Relaxed structures from a DFT study of La on Hf's site in a stack of monoclinic HfO2(010) between Pt(111) electrodes

They can include metastable forms and reference structures, such as a clean host or a free molecule. Learned potentials proposed many of the starting structures, and made any amorphous part.

A periodic cell (Hf55LaO112Pt80), relaxed in r2SCAN:
248
Lattice="10.9768 0 0 3.1423 9.7328 0 -0.1696 0.1661 30.4492" pbc="T T T"
Pt 7.608 2.193 0.028
Pt 10.345 2.33 0.033
Pt 9.11 4.801 0.03
Pt 10.61 7.244 0.042
Pt 12.04 9.576 0.041
Pt 5.177 7.146 0.071
Pt 3.834 9.683 0.085
Pt 2.389 7.185 0.191
Pt 3.524 1.497 2.174
Pt 2.235 3.942 2.196
Pt 4.983 3.892 2.184
Pt 6.502 6.309 2.21
Pt 0.789 1.538 2.282
Pt 6.229 1.464 2.282
Pt 7.756 3.878 2.276
Pt 10.491 3.933 2.327
Pt 3.752 6.324 2.295
Pt 9.23 6.342 2.309
Pt 5.207 8.821 2.25
Pt 7.969 8.763 2.265
Pt 9.023 1.487 2.407
Pt 11.969 6.381 2.403
Pt 10.704 8.815 2.402
Pt 13.444 8.809 2.44
Pt 3.635 3.057 4.43
Pt 2.143 0.628 4.512
Pt 4.91 0.613 4.501
Pt 6.415 3.024 4.484
Pt 5.121 5.466 4.481
Pt 7.875 5.47 4.5
Pt 6.571 7.902 4.454
Pt 11.884 3.079 4.579
Pt 2.389 5.495 4.587
Pt 3.834 7.925 4.626
Pt 9.358 7.94 4.566
Pt 10.432 0.633 4.743
Pt 7.729 0.664 4.658
Pt 9.184 3.086 4.675
Pt 10.611 5.501 4.657
Pt 12.095 7.936 4.733
Pt 5.068 2.192 6.677
Pt 6.555 4.572 6.683
Pt 5.224 7.037 6.733
Pt 7.987 7.029 6.691
Pt 6.689 9.472 6.687
Pt 2.28 2.202 6.759
Pt 3.746 4.63 6.75
Pt 9.539 9.568 6.798
Pt 7.906 2.227 6.929
Pt 11.985 4.637 6.916
Pt 10.707 7.079 6.942
Pt 10.574 2.172 7.038
Pt 9.296 4.622 6.976
Pt 2.508 7.061 7.031
Pt 3.974 9.437 6.985
Pt 12.235 9.481 7.085
Pt 8.137 8.691 8.842
Pt 3.741 1.363 8.922
Pt 5.15 3.791 8.911
Pt 6.57 6.158 8.877
Pt 6.535 1.458 9.051
Pt 2.404 3.801 9.071
Pt 0.938 1.269 9.199
Pt 3.855 6.241 9.211
Pt 9.304 6.238 9.185
Pt 5.388 8.593 9.152
Pt 7.96 3.844 9.279
Pt 12.086 6.224 9.256
Pt 10.892 8.711 9.281
Pt 10.675 3.772 9.48
Pt 9.226 1.354 9.603
Pt 13.601 8.626 9.601
O 6.471 1.806 11.014
O 8.394 6.775 11.009
O 2.497 3.68 11.098
O 1.437 1.114 11.166
O 4.434 5.95 11.166
O 6.067 8.256 11.155
O 7.541 4.27 11.312
O 10.331 8.677 11.351
La 5.064 0.239 11.65
Hf 6.461 6.08 11.721
Hf 11.719 2.855 11.85
Hf 12.284 8.776 11.943
Hf 7.913 2.506 12.261
Hf 3.532 4.685 12.492
Hf 9.638 6.996 12.499
Hf 4.903 9.297 12.458
O 9.959 2.381 12.781
O 11.732 7.096 12.842
O 5.52 4.744 13.027
O 2.981 8.976 13.258
O 8.489 0.415 13.352
O 1.452 4.06 13.387
O 7.697 6.53 13.439
O 6.639 9.757 13.355
O 6.231 1.679 13.474
O 1.289 1.383 13.618
O 3.818 2.985 13.619
O 10.05 5.366 13.612
O 5.293 7.6 13.622
O 9.163 8.566 13.696
O 2.99 6.018 13.863
O 7.772 3.561 13.964
Hf 10.32 1.067 14.404
Hf 11.938 5.784 14.492
Hf 5.685 3.393 14.55
Hf 7.167 8.248 14.6
Hf 6.92 0.31 14.917
Hf 2.265 2.68 14.941
Hf 8.51 5.114 15.004
Hf 3.773 7.501 15.005
O 11.121 2.574 15.543
O 12.695 7.418 15.538
O 6.465 4.982 15.658
O 8.086 9.798 15.663
O 8.815 0.844 15.905
O 1.799 4.447 16.035
O 10.442 5.677 16.046
O 3.34 9.368 15.967
O 6.484 2.025 16.112
O 4.156 3.232 16.079
O 8.067 6.915 16.093
O 5.691 8.102 16.077
O 2.541 1.284 16.387
O 10.401 8.608 16.386
O 8.821 3.787 16.509
O 4.097 6.184 16.48
Hf 12.403 8.771 17.034
Hf 4.582 1.432 17.118
Hf 10.856 3.874 17.097
Hf 6.148 6.299 17.149
Hf 8.024 2.225 17.55
Hf 9.622 7.09 17.532
Hf 4.875 9.508 17.52
Hf 3.318 4.615 17.552
O 10.061 2.325 18.176
O 5.332 4.784 18.245
O 11.644 7.232 18.172
O 6.894 9.649 18.215
O 2.985 8.937 18.514
O 8.463 0.414 18.609
O 6.115 1.636 18.607
O 1.422 4.062 18.554
O 7.694 6.504 18.592
O 3.764 2.831 18.671
O 10.057 5.29 18.662
O 5.331 7.718 18.667
O 1.431 1.125 19.011
O 7.7 3.558 19.041
O 2.99 5.991 19.032
O 9.285 8.433 19.029
Hf 10.382 0.983 19.661
Hf 5.678 3.431 19.708
Hf 11.949 5.878 19.667
Hf 7.25 8.306 19.691
Hf 6.934 0.248 20.109
Hf 2.235 2.65 20.117
Hf 8.516 5.112 20.128
Hf 3.796 7.536 20.104
O 11.195 2.513 20.767
O 6.495 4.959 20.81
O 12.737 7.426 20.767
O 8.058 9.843 20.786
O 8.844 0.815 21.121
O 4.148 3.255 21.159
O 1.777 4.462 21.206
O 10.419 5.718 21.155
O 5.724 8.121 21.153
O 3.37 9.339 21.207
O 6.484 2.025 21.285
O 8.067 6.903 21.251
O 2.598 1.306 21.598
O 8.867 3.721 21.555
O 4.14 6.187 21.573
O 10.389 8.657 21.633
Hf 10.854 3.886 22.231
Hf 4.61 1.461 22.294
Hf 6.155 6.34 22.265
Hf 12.434 8.782 22.257
Hf 8.037 2.21 22.717
Hf 3.313 4.647 22.661
Hf 9.618 7.127 22.705
Hf 4.911 9.514 22.685
O 10.062 2.364 23.362
O 5.301 4.841 23.393
O 11.64 7.253 23.382
O 6.978 9.646 23.39
O 1.407 4.068 23.73
O 10.044 5.298 23.727
O 2.999 8.919 23.7
O 8.469 0.427 23.794
O 3.77 2.868 23.75
O 7.712 6.597 23.759
O 5.348 7.721 23.751
O 6.142 1.621 23.87
O 7.643 3.674 24.02
O 2.948 6.018 24.12
O 1.48 1.122 24.171
O 9.388 8.391 24.352
Hf 10.407 0.993 24.816
Hf 5.655 3.459 24.82
Hf 11.931 5.849 24.795
Hf 7.329 8.367 24.89
Hf 8.489 5.163 25.174
Hf 3.857 7.483 25.199
Hf 2.28 2.69 25.294
Hf 7.023 0.235 25.452
O 6.542 4.962 25.888
O 11.266 2.426 25.985
O 8.155 9.834 26.062
O 8.902 0.722 26.234
O 4.176 3.142 26.231
O 10.328 5.696 26.188
O 12.836 7.184 26.163
O 5.729 8.127 26.197
O 8.917 3.542 26.304
O 3.39 9.216 26.254
O 1.721 4.427 26.381
O 4.234 6.033 26.637
O 8.056 6.903 26.596
O 6.533 2.034 26.697
O 2.587 1.347 26.784
O 10.568 8.532 27.08
Hf 10.69 3.817 27.331
Hf 6.182 6.316 27.429
Hf 4.549 1.534 27.46
Hf 12.634 8.961 27.494
Hf 4.965 9.446 27.733
Hf 2.605 5.652 27.798
Hf 9.753 6.844 27.918
Hf 7.765 3.163 27.955
O 6.32 4.558 28.378
O 8.942 4.949 28.354
O 11.481 5.476 28.375
O 6.89 9.606 28.416
O 9.697 2.487 28.481
O 4.999 7.547 28.534
O 0.059 0.161 28.564
O 2.224 7.404 28.63
Pt 4.736 2.409 30.087
Pt 3.435 4.81 30.177
Pt 2.007 2.493 30.256
Pt 7.762 7.352 30.292
Pt 6.125 4.786 30.403
Pt 11.729 4.932 30.427
Pt 6.519 9.809 30.408
Pt 9.214 9.786 30.4

A periodic cell (Hf55LaO112Pt80), relaxed in r2SCAN:
248
Lattice="10.9768 0 0 3.1423 9.7328 0 -0.1696 0.1661 30.4492" pbc="T T T"
Pt 7.612 2.163 0.023
Pt 10.348 2.31 0.039
Pt 9.114 4.778 0.034
Pt 5.18 7.12 0.06
Pt 10.609 7.214 0.058
Pt 12.043 9.55 0.053
Pt 3.838 9.657 0.09
Pt 2.392 7.164 0.194
Pt 3.534 1.447 2.173
Pt 4.99 3.839 2.172
Pt 2.242 3.893 2.199
Pt 6.509 6.253 2.193
Pt 5.218 8.772 2.244
Pt 6.238 1.408 2.279
Pt 0.797 1.49 2.292
Pt 7.764 3.826 2.274
Pt 10.498 3.88 2.341
Pt 3.758 6.272 2.285
Pt 9.236 6.288 2.314
Pt 7.979 8.708 2.253
Pt 9.027 1.438 2.417
Pt 11.973 6.326 2.413
Pt 10.714 8.765 2.408
Pt 13.453 8.758 2.441
Pt 3.654 2.984 4.428
Pt 6.592 7.82 4.438
Pt 4.928 0.533 4.497
Pt 2.165 0.551 4.508
Pt 6.434 2.947 4.474
Pt 5.137 5.388 4.462
Pt 7.901 5.402 4.499
Pt 11.898 3.004 4.595
Pt 2.403 5.417 4.589
Pt 3.852 7.851 4.613
Pt 9.379 7.863 4.567
Pt 7.737 0.584 4.68
Pt 10.45 0.56 4.739
Pt 9.192 3.001 4.694
Pt 10.633 5.418 4.682
Pt 12.11 7.861 4.736
Pt 5.108 2.093 6.671
Pt 3.775 4.533 6.745
Pt 6.585 4.475 6.661
Pt 5.245 6.938 6.71
Pt 8.024 6.948 6.701
Pt 6.717 9.355 6.679
Pt 2.309 2.103 6.75
Pt 9.545 9.451 6.822
Pt 7.913 2.116 6.965
Pt 9.321 4.511 6.982
Pt 12.02 4.52 6.958
Pt 2.521 6.963 7.013
Pt 10.741 6.968 6.96
Pt 3.998 9.346 6.976
Pt 10.594 2.07 7.052
Pt 12.262 9.387 7.079
Pt 6.596 6.038 8.843
Pt 3.756 1.23 8.871
Pt 5.188 3.656 8.898
Pt 8.155 8.575 8.909
Pt 6.56 1.275 9.111
Pt 2.44 3.68 9.12
Pt 5.396 8.473 9.123
Pt 0.975 1.175 9.211
Pt 3.87 6.117 9.168
Pt 9.33 6.1 9.177
Pt 7.95 3.688 9.272
Pt 12.123 6.089 9.285
Pt 10.906 8.555 9.255
Pt 10.699 3.666 9.514
Pt 9.267 1.231 9.618
Pt 13.634 8.516 9.6
O 8.455 6.514 10.999
O 6.567 1.464 11.094
O 4.423 5.876 11.125
O 5.985 8.024 11.097
O 1.546 1.087 11.183
O 2.741 3.434 11.191
O 7.399 4.107 11.265
O 10.391 8.572 11.265
La 4.417 1.524 11.726
Hf 6.495 5.995 11.679
Hf 11.756 2.826 11.867
Hf 12.274 8.809 11.918
Hf 7.917 2.429 12.284
Hf 4.893 9.15 12.344
Hf 3.496 4.793 12.518
Hf 9.621 7.098 12.474
O 9.989 2.38 12.767
O 11.733 7.151 12.87
O 5.47 4.764 13.042
O 6.67 9.686 13.14
O 2.985 9.006 13.25
O 8.471 0.454 13.344
O 1.448 4.136 13.332
O 7.663 6.567 13.396
O 6.191 1.776 13.491
O 1.324 1.414 13.62
O 3.805 3.013 13.622
O 10.038 5.445 13.599
O 5.273 7.625 13.666
O 9.219 8.535 13.818
O 7.781 3.602 13.948
O 2.969 6.086 13.91
Hf 10.335 1.086 14.402
Hf 11.906 5.86 14.492
Hf 7.18 8.307 14.538
Hf 5.702 3.467 14.606
Hf 6.892 0.338 14.897
Hf 2.221 2.731 14.965
Hf 8.514 5.174 14.977
Hf 3.758 7.579 15.032
O 11.11 2.629 15.524
O 12.662 7.496 15.55
O 4.881 0.178 15.59
O 6.469 5.048 15.656
O 8.807 0.892 15.89
O 1.777 4.505 16.034
O 10.424 5.74 16.046
O 3.333 9.437 15.979
O 6.471 2.081 16.124
O 4.139 3.297 16.075
O 8.054 6.977 16.077
O 5.696 8.176 16.071
O 2.518 1.36 16.409
O 10.356 8.715 16.443
O 8.814 3.841 16.499
O 4.089 6.251 16.493
Hf 12.379 8.834 17.049
Hf 4.573 1.487 17.116
Hf 10.841 3.932 17.097
Hf 6.147 6.375 17.142
Hf 8.022 2.274 17.539
Hf 9.601 7.145 17.529
Hf 4.873 9.556 17.523
Hf 3.311 4.674 17.553
O 10.065 2.367 18.163
O 5.33 4.837 18.235
O 11.628 7.28 18.171
O 6.903 9.69 18.2
O 2.978 8.984 18.515
O 8.46 0.473 18.618
O 6.107 1.68 18.608
O 1.415 4.111 18.553
O 7.689 6.555 18.586
O 3.759 2.884 18.665
O 10.047 5.334 18.659
O 5.327 7.771 18.67
O 1.434 1.163 19.024
O 7.698 3.602 19.036
O 2.981 6.04 19.035
O 9.281 8.47 19.052
Hf 10.378 1.031 19.663
Hf 5.673 3.48 19.698
Hf 11.938 5.925 19.665
Hf 7.246 8.354 19.694
Hf 6.928 0.295 20.112
Hf 2.232 2.697 20.117
Hf 8.51 5.154 20.127
Hf 3.789 7.583 20.106
O 4.905 0.16 20.783
O 11.189 2.562 20.761
O 6.49 5.005 20.803
O 12.728 7.472 20.765
O 8.84 0.856 21.125
O 4.143 3.297 21.154
O 1.771 4.507 21.206
O 10.412 5.759 21.154
O 5.718 8.164 21.154
O 3.365 9.384 21.208
O 6.479 2.07 21.287
O 8.06 6.946 21.25
O 2.59 1.354 21.605
O 8.86 3.763 21.556
O 4.133 6.23 21.574
O 10.379 8.705 21.643
Hf 10.848 3.925 22.233
Hf 4.606 1.503 22.295
Hf 6.151 6.379 22.264
Hf 12.428 8.821 22.26
Hf 8.033 2.246 22.717
Hf 3.308 4.685 22.658
Hf 9.614 7.164 22.705
Hf 4.908 9.552 22.684
O 10.062 2.396 23.36
O 5.299 4.874 23.385
O 11.637 7.286 23.382
O 6.978 9.68 23.389
O 3.766 2.907 23.75
O 1.403 4.099 23.73
O 10.041 5.333 23.73
O 2.996 8.952 23.699
O 8.465 0.463 23.799
O 7.71 6.628 23.758
O 5.346 7.758 23.752
O 6.137 1.654 23.871
O 7.641 3.705 24.023
O 2.944 6.05 24.12
O 1.479 1.151 24.176
O 9.385 8.419 24.357
Hf 10.403 1.023 24.817
Hf 5.65 3.494 24.817
Hf 11.928 5.88 24.796
Hf 7.324 8.397 24.886
Hf 8.487 5.192 25.177
Hf 3.858 7.509 25.201
Hf 2.279 2.718 25.295
Hf 7.02 0.263 25.455
O 6.534 5.003 25.875
O 11.264 2.453 25.981
O 8.15 9.86 26.06
O 8.901 0.741 26.239
O 4.177 3.164 26.231
O 10.329 5.718 26.194
O 12.835 7.213 26.162
O 5.731 8.146 26.2
O 8.912 3.566 26.305
O 3.392 9.243 26.253
O 1.721 4.453 26.379
O 4.231 6.054 26.635
O 8.058 6.92 26.604
O 6.533 2.052 26.7
O 2.581 1.378 26.795
O 10.565 8.551 27.088
Hf 10.69 3.836 27.334
Hf 6.184 6.331 27.434
Hf 4.547 1.555 27.461
Hf 12.636 8.972 27.491
Hf 4.966 9.464 27.732
Hf 2.609 5.665 27.801
Hf 9.751 6.86 27.923
Hf 7.775 3.164 27.961
O 6.326 4.559 28.363
O 8.952 4.951 28.361
O 11.485 5.479 28.385
O 6.895 9.614 28.405
O 9.713 2.49 28.48
O 4.988 7.559 28.53
O 0.059 0.159 28.572
O 2.209 7.412 28.633
Pt 4.742 2.387 30.092
Pt 3.438 4.789 30.167
Pt 2.013 2.468 30.271
Pt 7.761 7.325 30.273
Pt 6.129 4.763 30.392
Pt 11.736 4.909 30.431
Pt 6.525 9.781 30.4
Pt 9.217 9.757 30.393

A periodic cell (Hf55LaO112Pt80), relaxed in r2SCAN:
248
Lattice="10.9768 0 0 3.1423 9.7328 0 -0.1696 0.1661 30.4492" pbc="T T T"
Pt 7.536 2.162 0.038
Pt 10.272 2.285 0.044
Pt 11.827 4.736 -0.003
Pt 9.035 4.769 0.041
Pt 10.548 7.215 0.044
Pt 11.984 9.547 0.048
Pt 6.635 9.624 0.025
Pt 9.321 9.591 0.031
Pt 5.128 7.106 0.103
Pt 3.785 9.633 0.117
Pt 2.332 7.156 0.192
Pt 4.924 3.849 2.243
Pt 2.185 3.9 2.242
Pt 3.468 1.446 2.282
Pt 0.727 1.498 2.314
Pt 7.686 3.864 2.298
Pt 10.433 3.904 2.319
Pt 3.703 6.288 2.307
Pt 6.441 6.292 2.272
Pt 5.156 8.789 2.321
Pt 6.17 1.43 2.358
Pt 8.943 1.455 2.4
Pt 9.167 6.317 2.351
Pt 11.907 6.346 2.395
Pt 7.899 8.735 2.38
Pt 10.627 8.772 2.435
Pt 13.38 8.769 2.426
Pt 3.561 3.017 4.516
Pt 5.045 5.465 4.532
Pt 2.106 0.597 4.643
Pt 6.31 3.021 4.565
Pt 11.806 3.029 4.608
Pt 9.071 3.064 4.625
Pt 2.321 5.458 4.577
Pt 7.786 5.486 4.564
Pt 10.541 5.475 4.644
Pt 3.786 7.91 4.638
Pt 6.515 7.914 4.597
Pt 4.826 0.589 4.66
Pt 7.599 0.623 4.693
Pt 10.351 0.625 4.661
Pt 9.279 7.915 4.653
Pt 12.041 7.91 4.697
Pt 3.66 4.605 6.774
Pt 6.433 4.646 6.761
Pt 5.159 7.095 6.834
Pt 4.88 2.148 6.862
Pt 2.163 2.152 6.902
Pt 7.689 2.25 6.894
Pt 9.17 4.607 6.912
Pt 11.877 4.6 6.866
Pt 7.921 7.049 6.862
Pt 10.636 7.073 6.923
Pt 12.105 9.463 6.95
Pt 10.429 2.17 6.965
Pt 2.441 7.014 6.964
Pt 3.859 9.465 6.955
Pt 6.605 9.453 7.034
Pt 9.338 9.492 6.964
Pt 5.049 3.803 8.974
Pt 6.206 1.397 9.099
Pt 2.302 3.799 9.053
Pt 6.457 6.176 9.058
Pt 8.871 1.269 9.207
Pt 11.931 6.142 9.197
Pt 3.739 6.219 9.23
Pt 10.537 8.581 9.243
Pt 0.461 1.066 9.293
Pt 3.191 1.18 9.283
Pt 7.857 3.908 9.264
Pt 9.295 6.161 9.3
Pt 7.754 8.484 9.326
Pt 10.555 3.672 9.405
Pt 13.271 8.47 9.392
Pt 5.062 8.52 9.525
O 6.761 1.88 10.994
O 2.286 3.966 11.053
O 4.371 5.947 11.187
O 11.105 0.721 11.35
O 2.692 1.342 11.314
O 10.43 8.814 11.307
O 7.654 4.497 11.393
O 7.784 7.836 11.361
Hf 0.884 2.671 11.809
Hf 6.378 6.145 11.819
La 5.04 0.677 11.867
Hf 12.412 8.909 11.895
Hf 8.064 2.695 12.297
Hf 9.602 7.134 12.283
Hf 4.912 9.42 12.287
Hf 3.504 4.652 12.491
O 10.054 2.607 12.834
O 11.757 7.237 12.778
O 5.513 4.749 13.044
O 8.611 0.545 13.289
O 5.366 7.577 13.285
O 3.085 8.944 13.342
O 1.499 4.048 13.39
O 7.774 6.515 13.443
O 6.593 9.741 13.412
O 1.333 1.413 13.538
O 6.363 1.772 13.512
O 10.087 5.55 13.507
O 3.887 2.931 13.572
O 9.26 8.625 13.655
O 3.029 6.035 13.807
O 7.824 3.646 14.006
Hf 10.388 1.108 14.375
Hf 11.963 5.861 14.38
Hf 7.264 8.262 14.519
Hf 5.754 3.448 14.581
Hf 7.007 0.329 14.907
Hf 2.326 2.715 14.928
Hf 3.851 7.55 14.875
Hf 8.619 5.21 14.966
O 11.215 2.559 15.547
O 12.783 7.446 15.484
O 5.033 0.092 15.619
O 6.539 5.037 15.643
O 8.89 0.863 15.874
O 5.734 8.106 15.926
O 4.208 3.261 16.049
O 1.858 4.474 16.008
O 10.517 5.706 15.985
O 3.412 9.388 15.952
O 6.551 2.051 16.116
O 8.14 6.963 16.089
O 2.618 1.295 16.352
O 4.148 6.223 16.422
O 10.481 8.63 16.367
O 8.903 3.82 16.478
Hf 12.488 8.775 16.995
Hf 4.646 1.444 17.091
Hf 10.927 3.905 17.058
Hf 6.194 6.341 17.108
Hf 8.103 2.266 17.528
Hf 3.372 4.667 17.51
Hf 9.689 7.119 17.517
Hf 4.931 9.527 17.473
O 11.718 7.242 18.139
O 10.131 2.357 18.159
O 5.39 4.815 18.21
O 6.966 9.643 18.16
O 1.479 4.089 18.535
O 3.042 8.954 18.496
O 8.527 0.443 18.584
O 6.168 1.655 18.598
O 3.82 2.858 18.636
O 10.114 5.32 18.635
O 7.744 6.526 18.578
O 5.381 7.752 18.618
O 1.494 1.138 18.973
O 7.751 3.584 19.02
O 3.049 6.014 19.014
O 9.349 8.45 19.014
Hf 10.435 1 19.632
Hf 12.003 5.894 19.647
Hf 5.723 3.456 19.675
Hf 7.304 8.323 19.664
Hf 6.992 0.274 20.085
Hf 2.29 2.67 20.083
Hf 8.566 5.136 20.105
Hf 3.849 7.56 20.079
O 11.251 2.526 20.745
O 12.789 7.444 20.747
O 4.964 0.128 20.759
O 6.542 4.976 20.792
O 8.894 0.83 21.101
O 4.195 3.27 21.137
O 10.467 5.731 21.137
O 5.77 8.131 21.123
O 1.826 4.477 21.189
O 8.113 6.92 21.241
O 3.42 9.357 21.191
O 6.53 2.042 21.275
O 8.913 3.736 21.538
O 2.646 1.32 21.576
O 4.184 6.205 21.561
O 10.432 8.673 21.619
Hf 10.899 3.895 22.209
Hf 6.197 6.351 22.247
Hf 12.476 8.794 22.237
Hf 4.654 1.472 22.271
Hf 3.356 4.66 22.645
Hf 8.081 2.225 22.701
Hf 9.661 7.142 22.694
Hf 4.957 9.53 22.666
O 10.106 2.375 23.348
O 5.343 4.855 23.387
O 11.681 7.263 23.371
O 7.023 9.655 23.375
O 3.807 2.88 23.738
O 1.446 4.074 23.718
O 10.082 5.309 23.72
O 5.389 7.738 23.744
O 3.038 8.926 23.686
O 8.506 0.44 23.777
O 7.747 6.602 23.755
O 6.177 1.628 23.869
O 7.678 3.681 24.013
O 2.984 6.024 24.111
O 1.518 1.127 24.16
O 9.42 8.402 24.346
Hf 10.439 0.993 24.799
Hf 5.684 3.462 24.811
Hf 11.966 5.851 24.783
Hf 7.358 8.373 24.88
Hf 8.521 5.166 25.168
Hf 3.892 7.489 25.189
Hf 2.315 2.69 25.288
Hf 7.05 0.247 25.445
O 6.579 4.945 25.908
O 11.295 2.424 25.979
O 8.18 9.83 26.071
O 8.934 0.716 26.215
O 4.206 3.13 26.226
O 10.361 5.687 26.188
O 12.867 7.186 26.155
O 5.762 8.123 26.203
O 3.423 9.218 26.249
O 8.931 3.548 26.315
O 1.75 4.427 26.377
O 4.259 6.035 26.636
O 8.086 6.904 26.597
O 6.558 2.029 26.718
O 2.609 1.342 26.788
O 10.596 8.533 27.078
Hf 10.701 3.797 27.326
Hf 6.204 6.311 27.43
Hf 4.565 1.524 27.47
Hf 12.665 8.961 27.481
Hf 4.992 9.432 27.745
Hf 2.624 5.649 27.796
Hf 9.791 6.838 27.906
Hf 7.76 3.189 27.973
O 6.29 4.565 28.413
O 8.924 4.972 28.368
O 11.493 5.438 28.387
O 9.69 2.487 28.486
O 6.893 9.622 28.464
O 2.201 7.391 28.629
O 5.024 7.532 28.556
O 3.225 9.872 28.575
Pt 4.67 2.381 30.133
Pt 3.368 4.779 30.2
Pt 1.942 2.458 30.35
Pt 6.055 4.735 30.443
Pt 7.704 7.338 30.381
